Relaxed point defects in Sr3Zr2O7 (Cmc21)

Each is one defect in a periodic cell, named by the atoms that it adds and removes. Nearby atoms may have rearranged, and its site needn't be the most stable one. Unless it was free, the lattice is the bulk crystal's, which may come from another functional.

Zr in place of one O atom (O55Sr24Zr17, charge +2), relaxed in r2SCAN:
96
Lattice="0 11.653 0 0 0 11.6532 10.4621 2.9132 5.8266" pbc="T T T"
O 1.774 5.656 1.282
O 1.773 11.482 1.258
O 2.278 8.569 1.591
O 2.178 2.72 1.7
Sr 3.92 1.36 2.892
O 4.092 4.694 2.909
Zr 2.019 10.161 2.874
O 4.092 10.456 2.882
Zr 1.992 4.351 2.97
Sr 3.913 7.227 3.023
O 1.772 11.855 4.131
O 1.717 6.037 4.155
O 2.129 8.904 4.519
O 8.182 11.827 4.563
O 2.247 3.166 4.662
O 6.41 9.744 5.621
Zr 1.91 1.434 5.696
O 4.097 7.073 5.666
Sr 4.016 9.92 5.71
O 6.381 4.172 5.794
Zr 8.457 4.397 5.754
Zr 2.016 7.246 5.809
Zr 8.415 10.167 5.796
Sr 3.953 4.433 5.933
Sr 6.548 7.285 5.89
Sr 6.59 13.239 5.865
O 1.833 5.533 7.033
O 8.634 2.759 7.068
O 8.771 8.559 7.078
O 1.68 11.495 7.154
O 8.34 5.71 7.371
O 2.224 8.472 7.485
O 8.197 11.422 7.453
O 2.521 2.519 7.616
Zr 3.691 12.465 7.81
O 4.151 10.49 8.177
O 6.217 13.279 8.408
Sr 10.444 4.349 8.493
O 6.345 7.591 8.52
Sr 10.454 10.197 8.54
Sr 0.005 1.357 8.564
Sr 6.685 4.496 8.575
O 4.174 4.691 8.608
O 0.038 3.893 8.696
Zr 2.066 4.348 8.736
Zr 8.403 7.322 8.721
Zr 2.043 10.126 8.716
O 10.402 12.76 8.743
Zr 8.335 13.091 8.705
Sr 3.952 7.198 8.832
Sr 6.496 10.175 8.815
O 0.019 9.81 8.906
O 10.429 6.871 8.951
Sr 4.709 2.625 9.92
O 8.612 3.141 9.898
O 1.791 6.009 9.94
O 8.635 8.966 9.966
O 2.009 11.821 10
O 8.018 5.979 10.317
O 2.493 8.914 10.339
O 8.152 11.903 10.404
O 2.389 3.228 10.505
O 6.243 3.802 11.472
Sr 0.018 4.381 11.476
Sr 10.411 7.287 11.52
O 6.303 9.929 11.527
Sr 10.42 13.073 11.465
Zr 2.092 1.473 11.622
O 0.052 1.807 11.605
Zr 8.278 4.334 11.602
O 4.133 6.91 11.632
Zr 2.078 7.292 11.613
O 0.038 7.68 11.643
Zr 8.379 10.195 11.628
O 10.379 4.756 11.817
Sr 6.503 7.388 11.769
Sr 3.914 10.296 11.836
O 10.423 10.556 11.769
O 4.161 1.214 11.91
Sr 6.599 12.982 12.047
Sr 3.915 4.555 12.099
O 8.644 2.683 12.893
O 8.632 8.532 12.867
O 7.986 5.628 13.21
O 8.165 11.434 13.323
Sr 10.443 10.177 14.414
Zr 8.377 7.249 14.511
O 6.336 7.624 14.491
O 6.349 1.77 14.565
Zr 8.418 13.074 14.599
Sr 6.531 10.102 14.713
Sr 6.51 4.296 14.752
O 8.672 3.089 15.812
O 8.75 8.87 15.791
O 8.189 5.986 16.125
Sr 10.442 13.101 17.392

Zr in place of one O atom (O55Sr24Zr17, charge +4), loosely relaxed in r2SCAN:
96
Lattice="0 11.653 0 0 0 11.6532 10.4621 2.9132 5.8266" pbc="T T T"
O 1.822 11.454 1.168
O 1.699 5.685 1.336
O 2.158 2.743 1.604
O 2.144 8.563 1.657
Sr 0.068 1.438 2.558
Sr 3.925 1.386 2.819
Sr 0.008 7.279 2.777
O 4.101 10.421 2.835
O 4.05 4.723 2.944
Zr 2.064 10.191 2.882
Zr 1.98 4.343 2.981
Sr 3.92 7.262 3.013
O 1.918 11.923 4.062
O 1.691 5.989 4.202
O 2.102 8.923 4.525
O 2.379 3.08 4.615
O 4.102 7.067 5.623
O 6.379 9.808 5.65
Zr 1.882 1.437 5.677
Zr 8.475 4.387 5.678
O 6.392 4.171 5.779
Sr 3.968 4.501 5.849
Zr 2.033 7.23 5.81
Sr 6.552 7.328 5.826
Sr 3.962 9.969 5.8
Sr 0.03 10.093 5.769
Zr 8.402 10.183 5.812
Sr 6.558 13.199 5.816
O 10.457 10.634 5.869
O 1.834 11.446 7.046
O 8.535 2.821 7.149
O 1.874 5.545 7.065
O 8.769 8.648 7.169
O 8.504 5.764 7.266
O 8.073 11.558 7.428
O 2.466 2.496 7.541
O 2.295 8.49 7.479
Zr 3.751 12.533 8.069
O 5.632 13.193 8.237
Sr 6.673 4.596 8.307
O 4.157 10.537 8.307
O 6.372 7.498 8.454
O 4.224 4.704 8.624
Zr 2.132 4.319 8.744
Zr 8.432 7.28 8.722
Zr 2.046 10.082 8.716
Zr 8.367 13.095 8.734
O 0.092 3.913 8.77
O 0.045 9.849 8.845
Sr 6.529 10.1 8.784
Sr 3.971 7.177 8.862
O 10.341 13.031 8.9
O 10.448 6.787 9.028
O 2.217 11.99 9.712
O 7.704 2.966 9.985
O 1.839 5.989 9.995
O 8.679 8.862 10.026
Sr 5.031 2.883 10.135
O 7.953 5.865 10.252
O 8.121 11.79 10.323
O 2.378 8.979 10.391
O 2.575 3.201 10.463
Zr 2.184 1.463 11.532
O 0.112 1.677 11.472
O 6.339 9.855 11.549
Zr 8.173 4.309 11.607
O 10.349 4.6 11.614
Zr 2.013 7.315 11.642
Sr 10.405 7.259 11.56
Zr 8.39 10.143 11.635
O 4.089 7.054 11.712
Sr 6.509 7.333 11.807
Sr 3.968 10.215 11.849
O 10.444 10.54 11.791
O 4.228 12.816 11.831
O 6.166 4.006 12.045
Sr 6.661 12.918 12.04
Sr 3.803 4.672 12.133
O 8.661 2.646 12.857
O 8.691 8.535 12.912
O 8.199 5.637 13.194
O 8.186 11.417 13.312
Sr 10.445 4.289 14.345
Sr 10.44 10.12 14.423
Zr 8.416 7.243 14.521
O 6.369 7.579 14.47
Sr 6.486 4.303 14.61
Zr 8.409 13.063 14.586
O 6.354 13.366 14.606
Sr 6.536 10.084 14.714
O 8.681 3.07 15.782
O 8.725 8.863 15.852
O 8.208 5.98 16.113
O 8.235 11.839 16.22
Sr 10.448 7.255 17.336
Sr 10.407 13.11 17.379

Zr in place of one O atom (O55Sr24Zr17, charge +6), loosely relaxed in r2SCAN:
96
Lattice="0 11.653 0 0 0 11.6532 10.4621 2.9132 5.8266" pbc="T T T"
O 1.803 5.684 1.298
O 1.901 11.517 1.252
O 2.31 8.608 1.546
O 2.168 2.783 1.562
Sr 3.865 1.347 2.733
O 4.098 4.672 2.821
Zr 2.037 10.172 2.837
Sr 0.074 7.367 2.853
O 0.004 3.958 2.991
Zr 2.043 4.324 2.965
Sr 3.873 7.17 3.002
O 4.083 10.4 3.051
O 1.744 5.926 4.218
O 1.85 11.819 4.222
O 1.916 8.759 4.391
O 2.402 2.961 4.562
Sr 3.853 9.657 5.494
O 4.094 7.152 5.629
Sr 6.617 13.341 5.656
Zr 2.011 1.394 5.783
O 6.323 4.322 5.761
Zr 8.396 4.381 5.839
Zr 1.966 7.189 5.846
Sr 3.928 4.469 5.934
O 10.46 4.618 5.852
Sr 6.584 7.128 5.909
Sr 10.433 7.194 5.9
Zr 8.517 10.273 5.86
O 10.44 10.53 5.889
O 0.12 1.719 6.213
O 5.665 11.032 6.29
O 2.557 11.319 6.943
O 3.727 2.043 6.951
O 1.818 5.444 6.968
O 8.451 2.703 7.065
O 8.439 8.579 7.088
O 8.341 5.707 7.411
O 2.321 8.528 7.441
O 8.295 11.373 7.55
Zr 4.553 11.914 7.624
Sr 10.461 4.32 8.539
O 6.138 12.916 8.524
O 4.026 4.749 8.618
O 0.008 10.021 8.557
O 10.411 12.891 8.607
O 6.36 7.394 8.694
Zr 2.029 10.167 8.7
Zr 8.382 13.089 8.709
Zr 1.931 4.59 8.83
Sr 6.569 4.737 8.751
Zr 8.463 7.311 8.765
Sr 3.949 7.299 8.89
Sr 6.719 10.036 8.932
O 4.231 10.46 8.969
Sr 4.478 2.596 9.618
O 1.631 6.152 9.92
O 1.793 11.867 9.916
O 8.688 3.108 9.953
O 8.711 8.937 10.033
O 2.242 3.195 10.342
O 2.186 8.948 10.324
O 8.219 5.997 10.388
O 8.264 11.87 10.409
O 6.24 3.883 11.231
O 4.083 6.922 11.479
Sr 10.388 13.066 11.511
Zr 2.046 1.469 11.561
Zr 8.238 4.317 11.611
Sr 10.326 7.241 11.613
O 6.334 9.924 11.647
Sr 0.006 10.263 11.564
Sr 3.916 10.314 11.582
O 4.131 1.271 11.703
Zr 2.089 7.306 11.659
Zr 8.408 10.197 11.679
Sr 6.49 7.354 11.761
O 10.434 10.545 11.921
Sr 6.566 13 11.878
Sr 3.921 4.505 12.021
O 8.492 2.717 12.884
O 8.591 8.576 12.961
O 8.034 5.625 13.221
O 8.139 11.481 13.313
O 10.452 6.881 14.443
O 6.275 7.516 14.454
Sr 6.48 10.06 14.453
Sr 10.296 10.341 14.491
Zr 8.34 13.125 14.54
O 6.276 1.762 14.615
Sr 10.257 4.384 14.601
Zr 8.32 7.269 14.554
Sr 6.483 4.364 14.762
O 8.552 3.05 15.879
O 8.32 8.921 15.909
O 8.302 5.961 16.143
O 8.278 11.847 16.205

Zr in place of one O atom (O55Sr24Zr17, charge -2), loosely relaxed in r2SCAN:
96
Lattice="0 11.653 0 0 0 11.6532 10.4621 2.9132 5.8266" pbc="T T T"
O 0.053 1.785 0.073
O 0.1 7.639 0.244
O 1.9 11.5 1.24
O 2.676 8.788 1.5
O 2.552 2.644 1.62
Zr 0.377 5.972 1.908
Sr 0.023 1.342 2.728
Zr 2.218 4.256 2.877
O 0.021 10.131 2.938
Zr 2.154 10.207 2.871
O 0.066 3.935 3.007
O 4.229 4.707 3.017
Sr 3.888 7.207 3.029
Sr 3.989 1.404 3.198
O 4.17 10.608 3.201
O 1.541 6.108 4.014
O 1.832 11.905 4.177
O 2.113 8.913 4.512
O 8.28 11.841 4.622
O 2.287 3.161 4.699
O 4.102 6.942 5.633
O 6.376 3.992 5.699
Zr 2.078 1.484 5.837
Zr 8.41 4.356 5.833
Zr 2.06 7.247 5.799
O 6.378 9.869 5.813
O 4.151 12.773 5.803
Sr 4.012 4.423 5.925
Sr 3.933 10.248 5.874
Zr 8.5 10.184 5.925
Sr 6.535 7.356 5.953
Sr 6.561 13.135 5.956
O 8.69 2.693 7.029
O 1.806 5.563 6.957
O 8.723 8.395 6.971
O 1.8 11.446 7.081
O 2.363 8.511 7.413
O 2.317 2.645 7.534
O 8.2 5.553 7.509
O 8.16 11.466 7.543
O 4.135 4.735 8.543
O 6.354 7.596 8.543
Sr 0.042 1.406 8.572
O 6.315 1.89 8.551
Sr 0.008 7.256 8.603
O 4.146 10.495 8.637
Zr 2.094 4.366 8.669
Zr 8.449 7.244 8.742
O 0.006 9.791 8.71
Zr 2.084 10.136 8.714
Zr 8.33 13.191 8.738
Sr 3.967 1.347 8.811
Sr 6.523 10.076 8.833
Sr 6.512 4.379 8.908
Sr 3.945 7.222 8.891
Sr 10.196 10.762 9.468
O 1.778 5.987 9.92
O 8.634 3.18 9.981
O 1.817 11.797 9.987
O 8.573 8.892 10.076
O 2.276 3.11 10.338
O 2.263 8.903 10.324
O 8.129 6.031 10.413
O 8.183 11.946 10.43
O 4.204 6.807 11.399
O 4.182 12.764 11.376
Sr 10.446 7.274 11.481
O 6.271 9.871 11.476
Sr 0.07 10.177 11.549
Zr 2.139 1.463 11.624
O 6.322 3.969 11.552
Sr 3.903 10.274 11.593
Sr 10.461 13.263 11.595
Sr 3.953 4.364 11.722
Zr 8.356 4.393 11.666
Zr 2.16 7.202 11.706
Zr 8.284 10.215 11.742
O 10.446 4.707 11.783
Sr 6.517 7.363 11.774
O 10.417 10.625 11.899
Sr 6.521 13.163 11.852
O 8.642 2.737 12.945
O 8.656 8.577 12.939
O 8.055 5.667 13.273
O 8.004 11.48 13.353
O 10.454 6.88 14.473
Zr 8.345 7.291 14.535
O 6.321 7.689 14.472
O 6.35 1.807 14.588
Zr 8.408 13.088 14.614
Sr 6.575 4.292 14.737
Sr 6.537 10.147 14.865
O 8.747 3.106 15.822
O 8.707 8.927 15.839
O 8.163 6.005 16.192
Sr 10.426 7.11 16.97

Zr in place of one O atom (O55Sr24Zr17, charge -4), loosely relaxed in r2SCAN:
96
Lattice="0 11.653 0 0 0 11.6532 10.4621 2.9132 5.8266" pbc="T T T"
Sr 0.005 4.896 0.017
O 0.003 7.625 0.098
O 1.971 11.517 1.283
O 1.844 5.796 1.435
O 2.729 2.79 1.649
O 2.348 8.56 1.709
O 4.12 4.899 2.839
Zr 2.117 4.354 2.921
Sr 0.014 7.306 2.893
O 0.002 9.859 2.911
Zr 2.088 10.228 2.891
O 0.006 3.945 2.966
O 4.169 10.441 2.981
Sr 3.997 1.286 3.086
Sr 3.999 7.302 3.18
O 1.771 11.86 4.125
O 1.759 5.913 4.308
O 2.477 3.068 4.51
O 7.03 5.941 4.492
O 2.175 8.919 4.582
O 8.169 11.88 4.588
O 6.116 3.691 5.602
Zr 2.124 1.467 5.749
O 0 1.863 5.667
Zr 8.126 4.608 5.746
O 4.109 12.608 5.75
O 4.084 7.105 5.798
O 6.304 9.974 5.767
Zr 2.017 7.242 5.932
Zr 8.367 10.273 5.87
Sr 3.922 4.528 6.014
Sr 3.878 10.153 5.964
Sr 6.497 13.097 5.996
Sr 6.438 7.521 6.152
O 1.753 11.397 7.006
O 8.564 2.762 7.088
O 1.673 5.65 7.202
O 8.593 8.683 7.257
O 2.264 2.689 7.42
O 7.806 5.665 7.533
O 8.151 11.455 7.525
O 2.228 8.498 7.554
Sr 0.002 1.292 8.005
Sr 10.431 4.336 8.45
O 4.161 4.906 8.426
Sr 0.002 7.051 8.631
O 4.081 10.404 8.578
O 6.318 13.345 8.64
O 6.318 7.781 8.737
Zr 8.384 13.142 8.69
Sr 3.978 1.219 8.752
Zr 8.344 7.264 8.774
Zr 2.002 10.184 8.769
Sr 6.365 4.199 8.907
Sr 3.924 7.232 8.909
Zr 2.146 4.1 9.036
Sr 6.52 10.201 8.986
O 0.016 4.018 9.097
O 1.594 11.874 9.942
O 8.614 3.106 9.969
O 8.752 8.853 10.105
O 1.937 5.942 10.179
O 3.49 3.03 10.252
Zr 0.026 2.104 10.384
O 8.035 6.014 10.389
O 8.224 11.828 10.388
O 2.257 9.01 10.458
O 4.323 12.373 11.346
Sr 10.45 13.07 11.406
Sr 0.015 10.461 11.531
Zr 2.38 1.701 11.555
Zr 8.338 4.384 11.595
O 4.173 7.127 11.568
Sr 10.46 7.334 11.574
O 6.391 9.834 11.562
O 6.324 4.006 11.661
Zr 2.098 7.376 11.701
Zr 8.419 10.161 11.741
O 10.453 10.605 11.719
Sr 6.519 13.116 11.743
Sr 3.996 4.662 11.902
Sr 6.603 7.391 11.939
Sr 3.994 10.14 11.872
O 8.717 2.664 12.832
O 8.762 8.57 13.026
O 8.229 5.593 13.286
O 8.16 11.438 13.334
O 6.296 7.745 14.314
O 6.358 13.377 14.406
Sr 6.402 4.196 14.635
O 10.445 12.612 14.624
Zr 8.431 13.109 14.579
Sr 6.596 10.068 14.728
Zr 8.345 6.987 14.904
O 8.829 3.128 15.781
O 8.569 8.851 15.994

Zr in place of one O atom (O55Sr24Zr17, charge +3, atomic moments summing to 0.6 μB), loosely relaxed in r2SCAN:
96
Lattice="0 11.653 0 0 0 11.6532 10.4621 2.9132 5.8266" pbc="T T T"
O 1.818 11.465 1.178
O 1.702 5.676 1.318
O 2.162 2.74 1.637
O 2.107 8.562 1.659
Sr 0.082 1.435 2.56
Sr 3.931 1.377 2.817
O 4.096 10.403 2.81
Zr 2.052 10.202 2.88
Zr 1.972 4.355 2.976
O 4.046 4.72 2.965
Sr 3.904 7.278 3.009
O 1.936 11.939 4.069
O 1.679 6.034 4.165
O 2.106 8.947 4.539
O 2.265 3.156 4.668
O 4.098 7.067 5.619
Zr 1.918 1.462 5.696
Zr 8.484 4.391 5.684
O 6.375 9.81 5.668
O 6.401 4.201 5.792
Sr 3.97 4.484 5.842
Zr 2.029 7.233 5.803
Sr 6.547 7.324 5.823
Sr 3.951 10.008 5.833
Sr 0.039 10.117 5.757
Zr 8.404 10.184 5.801
Sr 6.553 13.219 5.814
O 1.863 5.533 7.045
O 1.89 11.426 7.043
O 8.535 2.825 7.145
O 8.775 8.636 7.148
O 8.505 5.769 7.266
O 8.17 11.52 7.435
O 2.272 8.465 7.491
O 2.378 2.468 7.591
Zr 3.828 12.497 8.065
Sr 6.682 4.639 8.328
O 5.816 13.021 8.287
O 4.157 10.452 8.42
Sr 0.007 1.38 8.513
O 6.373 7.468 8.451
O 4.222 4.686 8.588
Sr 10.451 10.225 8.585
Zr 2.129 4.294 8.726
Zr 8.438 7.297 8.712
Zr 2.048 10.082 8.722
Zr 8.331 13.099 8.725
O 0.078 3.928 8.777
Sr 3.962 7.185 8.846
O 0.034 9.825 8.834
Sr 6.539 10.131 8.782
O 10.33 13.062 8.913
O 10.438 6.801 9.009
O 2.139 11.939 9.771
O 7.71 2.987 9.98
O 1.849 6.004 9.969
O 8.674 8.883 10.009
Sr 5.008 2.835 10.052
O 7.975 5.883 10.263
O 8.14 11.805 10.336
O 2.354 8.971 10.406
O 2.517 3.259 10.514
Zr 2.192 1.469 11.51
O 0.112 1.698 11.493
Sr 0.01 4.336 11.495
Sr 10.409 7.236 11.544
O 6.337 9.854 11.538
Zr 8.181 4.31 11.607
O 10.353 4.57 11.63
Zr 2.015 7.301 11.63
Zr 8.391 10.153 11.635
O 4.093 7.045 11.72
Sr 6.512 7.34 11.802
Sr 3.959 10.227 11.818
O 10.439 10.553 11.795
O 4.223 12.827 11.846
O 6.173 3.995 12.043
Sr 6.657 12.949 12.028
Sr 3.825 4.646 12.139
O 8.664 2.645 12.857
O 8.688 8.529 12.897
O 8.196 5.639 13.193
O 8.161 11.415 13.312
Sr 10.454 10.116 14.419
Zr 8.414 7.245 14.517
O 6.361 7.579 14.466
Sr 6.491 4.306 14.615
Zr 8.409 13.062 14.582
O 6.358 13.386 14.585
Sr 6.526 10.085 14.714
O 8.692 3.068 15.787
O 8.709 8.867 15.834
O 8.205 5.977 16.105
O 8.209 11.838 16.214
Sr 10.425 13.108 17.369
O 10.458 10.616 17.476

Zr in place of one O atom (O55Sr24Zr17, charge +1, atomic moments summing to 0.7 μB), loosely relaxed in r2SCAN:
96
Lattice="0 11.653 0 0 0 11.6532 10.4621 2.9132 5.8266" pbc="T T T"
O 1.77 11.474 1.24
O 1.775 5.648 1.276
O 2.264 8.557 1.606
O 2.184 2.709 1.711
Sr 0.002 1.439 2.701
O 4.103 10.46 2.827
Sr 3.926 1.359 2.898
O 4.105 4.713 2.881
Zr 2.032 10.177 2.884
Zr 2.01 4.354 2.967
Sr 3.911 7.241 3.027
O 1.722 6.048 4.143
O 1.782 11.859 4.114
O 2.148 8.907 4.521
O 8.164 11.833 4.567
O 2.263 3.194 4.656
O 6.41 9.723 5.628
Zr 1.999 1.45 5.724
O 4.093 7.058 5.686
O 6.383 4.192 5.79
Zr 8.461 4.397 5.764
Zr 2.008 7.245 5.81
Sr 4.018 9.888 5.777
Zr 8.408 10.168 5.797
Sr 6.543 7.269 5.909
Sr 6.559 13.255 5.857
Sr 3.953 4.427 5.959
O 1.805 5.542 7.033
O 8.644 2.749 7.053
O 8.766 8.547 7.07
O 1.729 11.456 7.119
O 8.34 5.695 7.391
O 2.191 8.45 7.493
O 8.208 11.408 7.461
O 2.389 2.525 7.697
Zr 3.706 12.429 7.764
O 4.16 10.343 8.273
O 6.24 13.274 8.386
Sr 0.042 1.369 8.542
O 6.351 7.558 8.534
Sr 10.46 10.206 8.539
Sr 6.677 4.508 8.626
O 4.16 4.697 8.598
O 0.01 3.911 8.715
Zr 2.049 4.336 8.725
Zr 8.416 7.322 8.722
Zr 2.074 10.134 8.719
O 10.409 12.758 8.744
Zr 8.343 13.092 8.698
Sr 3.943 7.219 8.835
Sr 6.495 10.169 8.825
O 10.438 6.876 8.949
O 0.011 9.822 8.907
Sr 4.653 2.579 9.851
O 8.619 3.143 9.889
O 1.778 6.017 9.95
O 8.637 8.972 9.961
O 2.011 11.835 9.987
O 8.043 5.992 10.33
O 2.445 8.918 10.367
O 8.141 11.908 10.401
O 2.373 3.249 10.53
O 6.242 3.797 11.392
Sr 0.026 4.394 11.463
Sr 10.419 7.256 11.52
O 6.306 9.923 11.524
Sr 10.448 13.11 11.458
Zr 2.085 1.478 11.623
O 0.05 1.823 11.608
Zr 8.306 4.34 11.603
O 4.136 6.919 11.62
Zr 2.073 7.288 11.617
Zr 8.381 10.204 11.629
O 0.027 7.673 11.651
O 10.369 4.73 11.808
Sr 6.509 7.392 11.764
Sr 3.913 10.299 11.817
O 10.418 10.578 11.75
O 4.159 1.219 11.892
Sr 6.596 13.008 12.032
Sr 3.933 4.555 12.069
O 8.634 2.68 12.888
O 8.637 8.529 12.857
O 7.965 5.628 13.212
O 8.157 11.436 13.326
Sr 10.453 10.188 14.413
Zr 8.37 7.256 14.514
O 6.328 7.638 14.485
O 6.348 1.785 14.555
Zr 8.426 13.081 14.599
Sr 6.525 10.112 14.718
Sr 6.513 4.303 14.768
O 8.669 3.104 15.807
O 8.741 8.885 15.781
O 8.182 5.999 16.136
Sr 10.45 13.091 17.389

Zr in place of one O atom (O55Sr24Zr17, charge +5, atomic moments summing to 0.4 μB), loosely relaxed in r2SCAN:
96
Lattice="0 11.653 0 0 0 11.6532 10.4621 2.9132 5.8266" pbc="T T T"
O 1.851 11.488 1.247
O 1.8 5.669 1.293
O 2.188 2.737 1.636
O 2.209 8.586 1.555
Sr 3.888 1.328 2.823
O 4.096 4.673 2.828
Sr 0.074 7.371 2.844
Zr 2.016 10.187 2.847
Zr 2.044 4.332 2.975
Sr 3.869 7.18 2.971
O 4.087 10.359 2.978
O 1.74 5.946 4.219
O 1.832 11.841 4.18
O 1.955 8.786 4.412
O 2.337 3.042 4.637
Sr 3.922 9.707 5.444
O 4.108 7.157 5.601
Sr 6.674 13.316 5.599
O 6.33 4.29 5.735
Zr 2.03 1.409 5.8
Zr 8.408 4.381 5.839
Zr 1.992 7.218 5.845
O 10.411 10.485 5.824
O 10.455 4.684 5.884
Sr 6.577 7.131 5.916
Sr 10.423 7.236 5.889
Zr 8.455 10.266 5.861
Sr 3.933 4.442 5.984
O 0.086 1.673 6.162
O 5.87 10.828 6.411
O 2.509 11.277 6.902
O 8.537 2.689 7.028
O 1.85 5.482 6.998
O 8.422 8.564 7.075
O 3.358 2.135 7.315
O 8.29 5.693 7.423
O 2.346 8.515 7.467
Zr 4.544 11.983 7.453
O 8.38 11.368 7.571
O 6.13 13.072 8.28
O 0.006 3.952 8.578
Sr 10.455 4.333 8.562
O 0.043 10.003 8.567
O 4.059 4.734 8.685
O 6.342 7.404 8.73
Zr 2.077 10.193 8.692
O 10.397 12.895 8.712
Zr 8.367 13.1 8.687
Zr 1.961 4.533 8.822
Sr 6.577 4.673 8.798
O 10.455 6.896 8.78
Zr 8.442 7.311 8.764
Sr 3.936 7.253 8.906
Sr 6.673 10.054 8.865
O 4.223 10.657 8.943
Sr 4.426 2.496 9.613
O 8.616 3.136 9.915
O 1.647 6.099 9.924
O 8.695 8.954 10.008
O 1.734 11.823 9.991
O 2.255 8.928 10.308
O 2.227 3.194 10.397
O 8.237 6.01 10.398
O 8.146 11.89 10.392
O 6.251 3.9 11.296
O 4.074 6.92 11.523
Sr 0.028 10.234 11.533
Sr 10.42 13.093 11.489
Zr 2.03 1.465 11.609
Zr 8.275 4.325 11.622
Sr 10.366 7.255 11.603
Zr 8.398 10.212 11.647
Sr 3.917 10.331 11.602
O 4.118 1.247 11.725
Zr 2.068 7.297 11.651
O 6.326 9.898 11.682
Sr 6.491 7.347 11.757
O 10.433 10.562 11.871
Sr 6.55 13.046 11.936
Sr 3.919 4.491 12.012
O 8.542 2.706 12.866
O 8.604 8.585 12.948
O 8.048 5.616 13.232
O 8.163 11.48 13.298
O 6.283 7.501 14.431
Sr 6.5 10.04 14.404
Zr 8.332 7.267 14.541
Sr 10.325 10.321 14.477
Zr 8.39 13.123 14.519
O 6.321 1.771 14.56
Sr 10.303 4.378 14.587
Sr 6.485 4.361 14.754
O 8.585 3.054 15.862
O 8.316 8.91 15.898
O 8.306 5.969 16.142
O 8.286 11.828 16.172

Zr in place of one O atom (O55Sr24Zr17, charge -1, atomic moments summing to 0.7 μB), loosely relaxed in r2SCAN:
96
Lattice="0 11.653 0 0 0 11.6532 10.4621 2.9132 5.8266" pbc="T T T"
O 0.051 1.771 0.086
O 0.09 7.635 0.274
O 1.936 11.514 1.247
O 2.651 8.788 1.512
O 2.543 2.658 1.63
Zr 0.329 5.916 1.893
Sr 0.032 1.344 2.728
Zr 2.231 4.242 2.896
O 0.026 10.174 2.892
Zr 2.178 10.234 2.872
O 0.062 3.921 3.014
O 4.222 4.697 3.005
Sr 3.881 7.199 3.016
Sr 4.001 1.393 3.192
O 4.177 10.602 3.237
O 1.539 6.086 4.028
O 1.837 11.923 4.178
O 2.091 8.918 4.503
O 2.277 3.185 4.713
Sr 0.004 4.364 5.634
O 4.096 6.944 5.604
O 6.378 4.002 5.684
Zr 2.083 1.487 5.844
Zr 8.41 4.355 5.835
Zr 2.065 7.241 5.792
O 6.381 9.891 5.836
Sr 0.02 10.348 5.787
O 4.153 12.786 5.802
Sr 4.016 4.424 5.949
Zr 8.501 10.182 5.936
Sr 3.923 10.251 5.887
Sr 6.558 13.139 5.941
Sr 6.528 7.364 5.956
O 8.659 2.669 7.006
O 1.797 5.582 6.973
O 8.709 8.362 6.95
O 1.827 11.454 7.088
O 2.357 8.513 7.406
O 2.317 2.658 7.534
O 8.202 5.541 7.521
O 8.183 11.457 7.57
Sr 0.054 1.411 8.572
O 6.322 1.897 8.573
O 4.133 4.746 8.564
Sr 0.024 7.261 8.593
O 6.351 7.585 8.563
Zr 2.094 4.375 8.672
Zr 8.434 7.241 8.746
Zr 2.081 10.134 8.717
O 4.142 10.476 8.687
Zr 8.324 13.211 8.728
Sr 3.963 1.34 8.804
Sr 6.52 10.069 8.831
Sr 6.498 4.393 8.914
Sr 3.929 7.23 8.905
Sr 10.277 10.837 9.411
O 1.766 5.982 9.935
O 8.627 3.19 9.971
O 8.611 8.957 10.015
O 1.803 11.793 9.996
O 2.276 3.108 10.341
O 2.211 8.895 10.331
O 8.127 6.05 10.431
O 8.224 11.919 10.417
Sr 0.003 4.177 11.133
O 4.186 6.823 11.425
O 4.185 12.767 11.368
O 6.315 3.985 11.547
O 6.282 9.859 11.477
Zr 2.146 1.459 11.619
Sr 0.084 10.177 11.573
Sr 3.896 10.264 11.578
Sr 3.938 4.376 11.724
Zr 8.357 4.396 11.671
Zr 2.14 7.194 11.726
Zr 8.285 10.201 11.737
O 10.44 4.693 11.789
Sr 6.501 7.352 11.8
O 10.404 10.613 11.847
Sr 6.523 13.164 11.838
O 8.616 2.72 12.926
O 8.636 8.551 12.894
O 8.054 5.654 13.29
O 8.01 11.451 13.345
O 10.446 6.885 14.473
Zr 8.35 7.295 14.536
O 6.321 7.68 14.479
O 10.461 12.707 14.487
O 6.357 1.786 14.591
Zr 8.415 13.089 14.61
Sr 6.572 4.279 14.738
Sr 6.539 10.144 14.879
O 8.743 3.105 15.807
O 8.714 8.935 15.827
O 8.18 6.015 16.199
O 8.294 11.831 16.268
